Relaxed surfaces of ReCoB (Pnma)

Miller indices refer to the conventional cell with roughly a = 5.6 Å, b = 3.2 Å, c = 6.6 Å. A slab's termination, or an adsorbate's site, needn't be the most stable one. Unless it was free, the lattice is the bulk crystal's, which may come from another functional.

A (112) slab with C added as an adsorbate (16 B, 1 C, 16 Co and 16 Re atoms), relaxed in RPBE with the first 24 atoms held:
49
Lattice="6.5384 0 0 -3.1888 8.6609 0 0 0 22.1743" pbc="T T F"
Co 0.44 5.76 6.068
B 1.752 1.855 6.271
B -0.83 4.007 6.254
Co 3.541 0.809 6.528
Re 3.61 3.314 6.577
Co -1.933 8.51 6.594
B 2.418 5.294 6.672
Re 2.212 7.533 6.686
Re -0.557 1.675 6.862
B -0.147 7.484 6.898
Co 1.109 3.677 7.025
Re -1.953 5.869 6.992
B 0.192 0.013 8.332
B 4.269 2.121 8.28
Co -0.992 3.816 8.298
Re 1.952 1.58 8.472
Re 0.657 5.821 8.606
Co 3.026 6.737 8.833
Co -1.216 7.67 8.803
Re 1.16 8.532 8.757
Re 3.043 4.137 8.921
B 0.834 3.453 9.204
B -1.615 5.624 9.214
Co -0.421 1.747 9.415
Co 3.786 1.991 10.265
B 2.512 0.294 10.474
B 1.78 6.798 10.475
Co 3.691 5.688 10.807
Re -2.904 8.296 10.802
Re -0.986 3.881 10.893
Co 1.38 4.773 10.872
Re -0.502 6.602 11.071
Re 1.414 2.19 11.164
B 3.159 3.794 11.311
B 5.639 1.593 11.408
Co 1.128 8.543 11.461
Co 2.131 0.159 12.631
Re 2.248 6.365 12.729
Re 3.933 2.186 12.788
B 0.345 4.947 12.834
B -2.144 7.128 12.816
Re 4.589 4.918 12.976
Co -0.178 2.942 13.103
Co 2.125 3.867 13.059
Re 6.146 0.431 13.237
B 1.512 1.9 13.403
Co -0.118 6.806 13.617
B 3.867 0.202 13.651
C 1.624 7.714 14.029

A (112) slab with C added as an adsorbate (16 B, 1 C, 16 Co and 16 Re atoms), relaxed in RPBE with the first 24 atoms held:
49
Lattice="6.5384 0 0 -3.1888 8.6609 0 0 0 22.1743" pbc="T T F"
Co 0.44 5.76 6.068
B 1.752 1.855 6.271
B -0.83 4.007 6.254
Co 3.541 0.809 6.528
Re 3.61 3.314 6.577
Co -1.933 8.51 6.594
B 2.418 5.294 6.672
Re 2.212 7.533 6.686
Re -0.557 1.675 6.862
B -0.147 7.484 6.898
Co 1.109 3.677 7.025
Re -1.953 5.869 6.992
B 0.192 0.013 8.332
B 4.269 2.121 8.28
Co -0.992 3.816 8.298
Re 1.952 1.58 8.472
Re 0.657 5.821 8.606
Co 3.026 6.737 8.833
Co -1.216 7.67 8.803
Re 1.16 8.532 8.757
Re 3.043 4.137 8.921
B 0.834 3.453 9.204
B -1.615 5.624 9.214
Co -0.421 1.747 9.415
Co 3.762 2.035 10.265
B 2.513 0.331 10.477
B 1.788 6.799 10.456
Co 3.677 5.673 10.822
Re -2.869 8.275 10.753
Re -0.984 3.889 10.933
Co 1.392 4.753 10.873
Re -0.486 6.599 11.046
Re 1.347 2.194 11.242
B 5.587 1.643 11.39
B 3.159 3.756 11.372
Co 1.157 8.605 11.361
Co 2.22 0.07 12.635
B 0.317 4.949 12.69
Re 2.155 6.564 12.67
Re 3.838 2.004 12.869
Re 6.276 0.458 13.087
Co 2.064 3.927 13.117
Re 4.491 4.961 13.062
B -2.259 7.182 13.102
Co -0.261 3.019 13.313
B 1.53 1.887 13.412
B 0.978 8.375 13.397
Co -0.257 6.66 13.587
C 4.549 3.295 14.128

A (112) slab with C added as an adsorbate (16 B, 1 C, 16 Co and 16 Re atoms), relaxed in RPBE with the first 24 atoms held:
49
Lattice="6.5384 0 0 -3.1888 8.6609 0 0 0 22.1743" pbc="T T F"
Co 0.44 5.76 6.068
B 1.752 1.855 6.271
B -0.83 4.007 6.254
Co 3.541 0.809 6.528
Re 3.61 3.314 6.577
Co -1.933 8.51 6.594
B 2.418 5.294 6.672
Re 2.212 7.533 6.686
Re -0.557 1.675 6.862
B -0.147 7.484 6.898
Co 1.109 3.677 7.025
Re -1.953 5.869 6.992
B 0.192 0.013 8.332
B 4.269 2.121 8.28
Co -0.992 3.816 8.298
Re 1.952 1.58 8.472
Re 0.657 5.821 8.606
Co 3.026 6.737 8.833
Co -1.216 7.67 8.803
Re 1.16 8.532 8.757
Re 3.043 4.137 8.921
B 0.834 3.453 9.204
B -1.615 5.624 9.214
Co -0.421 1.747 9.415
Co 3.747 2.014 10.257
B 2.514 0.321 10.477
B 1.78 6.81 10.457
Co 3.693 5.679 10.824
Re -2.849 8.27 10.757
Co 1.383 4.755 10.864
Re -1.001 3.85 10.954
Re -0.49 6.602 11.075
Re 1.334 2.2 11.239
B 5.624 1.605 11.345
B 3.148 3.734 11.307
Co 1.157 8.613 11.368
Co 2.272 0.13 12.642
B 0.496 5.023 12.724
Re 2.205 6.621 12.662
Re 4.007 2.102 12.8
B -2.172 7.176 12.946
Re 4.433 4.886 13.034
Re 6.293 0.545 13.093
Co 2.169 3.893 13.082
B 1.607 1.93 13.416
Co -0.191 3.154 13.368
B 0.987 8.396 13.401
Co -0.24 6.649 13.687
C -0.38 4.858 14.11

A (112) slab (16 B, 16 Co and 16 Re atoms), relaxed in RPBE with the first 24 atoms held:
48
Lattice="6.5384 0 0 -3.1888 8.6609 0 0 0 22.1743" pbc="T T F"
Co 0.44 5.76 6.068
B 1.752 1.855 6.271
B -0.83 4.007 6.254
Co 3.541 0.809 6.528
Re 3.61 3.314 6.577
Co -1.933 8.51 6.594
B 2.418 5.294 6.672
Re 2.212 7.533 6.686
Re -0.557 1.675 6.862
B -0.147 7.484 6.898
Co 1.109 3.677 7.025
Re -1.953 5.869 6.992
B 0.192 0.013 8.332
B 4.269 2.121 8.28
Co -0.992 3.816 8.298
Re 1.952 1.58 8.472
Re 0.657 5.821 8.606
Co 3.026 6.737 8.833
Co -1.216 7.67 8.803
Re 1.16 8.532 8.757
Re 3.043 4.137 8.921
B 0.834 3.453 9.204
B -1.615 5.624 9.214
Co -0.421 1.747 9.415
Co 3.772 2.015 10.258
B 2.518 0.309 10.47
B 1.774 6.799 10.458
Co 3.673 5.685 10.841
Re -2.881 8.287 10.754
Re -0.998 3.891 10.917
Co 1.379 4.753 10.872
Re -0.496 6.602 11.068
Re 1.398 2.182 11.202
B 3.159 3.749 11.342
B 5.621 1.642 11.393
Co 1.154 8.607 11.378
Co 2.244 0.085 12.649
Re 2.113 6.551 12.682
Re 3.908 2.089 12.811
B 0.309 4.938 12.779
Re 4.492 4.892 12.988
B -2.257 7.13 12.999
Re 6.28 0.446 13.098
Co -0.19 2.951 13.147
Co 2.094 3.913 13.08
B 1.599 1.906 13.403
B 0.996 8.416 13.422
Co -0.276 6.666 13.606

A (112) slab with O added as an adsorbate (16 B, 16 Co, 1 O and 16 Re atoms), relaxed in RPBE with the first 24 atoms held:
49
Lattice="6.5384 0 0 -3.1888 8.6609 0 0 0 22.1743" pbc="T T F"
Co 0.44 5.76 6.068
B 1.752 1.855 6.271
B -0.83 4.007 6.254
Co 3.541 0.809 6.528
Re 3.61 3.314 6.577
Co -1.933 8.51 6.594
B 2.418 5.294 6.672
Re 2.212 7.533 6.686
Re -0.557 1.675 6.862
B -0.147 7.484 6.898
Co 1.109 3.677 7.025
Re -1.953 5.869 6.992
B 0.192 0.013 8.332
B 4.269 2.121 8.28
Co -0.992 3.816 8.298
Re 1.952 1.58 8.472
Re 0.657 5.821 8.606
Co 3.026 6.737 8.833
Co -1.216 7.67 8.803
Re 1.16 8.532 8.757
Re 3.043 4.137 8.921
B 0.834 3.453 9.204
B -1.615 5.624 9.214
Co -0.421 1.747 9.415
Co 3.751 2.021 10.262
B 1.779 6.803 10.447
B 2.511 0.32 10.463
Co 3.68 5.668 10.827
Re -2.869 8.258 10.766
Co 1.382 4.746 10.855
Re -0.995 3.853 10.956
Re -0.489 6.596 11.057
Re 1.346 2.179 11.276
B 3.154 3.733 11.332
Co 1.167 8.622 11.347
B 5.643 1.594 11.365
Co 2.27 0.08 12.57
B 0.351 4.982 12.708
Re 2.167 6.623 12.656
Re 3.932 2.101 12.807
Re 4.5 4.935 12.988
B -2.246 7.21 13
Re 6.251 0.546 13.148
Co 2.146 4.009 13.065
Co -0.197 3.112 13.346
B 1.001 8.427 13.396
B 1.801 1.987 13.581
Co -0.273 6.666 13.6
O 0.745 1.764 14.492

A (112) slab with O added as an adsorbate (16 B, 16 Co, 1 O and 16 Re atoms), relaxed in RPBE with the first 24 atoms held:
49
Lattice="6.5384 0 0 -3.1888 8.6609 0 0 0 22.1743" pbc="T T F"
Co 0.44 5.76 6.068
B 1.752 1.855 6.271
B -0.83 4.007 6.254
Co 3.541 0.809 6.528
Re 3.61 3.314 6.577
Co -1.933 8.51 6.594
B 2.418 5.294 6.672
Re 2.212 7.533 6.686
Re -0.557 1.675 6.862
B -0.147 7.484 6.898
Co 1.109 3.677 7.025
Re -1.953 5.869 6.992
B 0.192 0.013 8.332
B 4.269 2.121 8.28
Co -0.992 3.816 8.298
Re 1.952 1.58 8.472
Re 0.657 5.821 8.606
Co 3.026 6.737 8.833
Co -1.216 7.67 8.803
Re 1.16 8.532 8.757
Re 3.043 4.137 8.921
B 0.834 3.453 9.204
B -1.615 5.624 9.214
Co -0.421 1.747 9.415
Co 3.781 2.041 10.285
B 1.778 6.801 10.445
B 2.515 0.331 10.468
Re -2.896 8.29 10.742
Re -0.976 3.926 10.877
Co 1.39 4.754 10.855
Co 3.674 5.682 10.862
Re -0.49 6.61 11.04
Re 1.376 2.183 11.217
B 5.591 1.673 11.428
B 3.163 3.751 11.382
Co 1.148 8.615 11.38
Co 2.216 0.065 12.619
B 0.287 4.939 12.688
Re 2.081 6.532 12.653
Re 3.79 1.983 12.877
B -2.286 7.065 12.933
Re 6.273 0.384 13.085
Co 2.005 3.901 13.069
Re 4.5 4.845 13.056
Co -0.284 2.917 13.169
B 1.504 1.872 13.418
B 0.968 8.368 13.418
Co -0.317 6.637 13.574
O 4.626 3.233 14.247
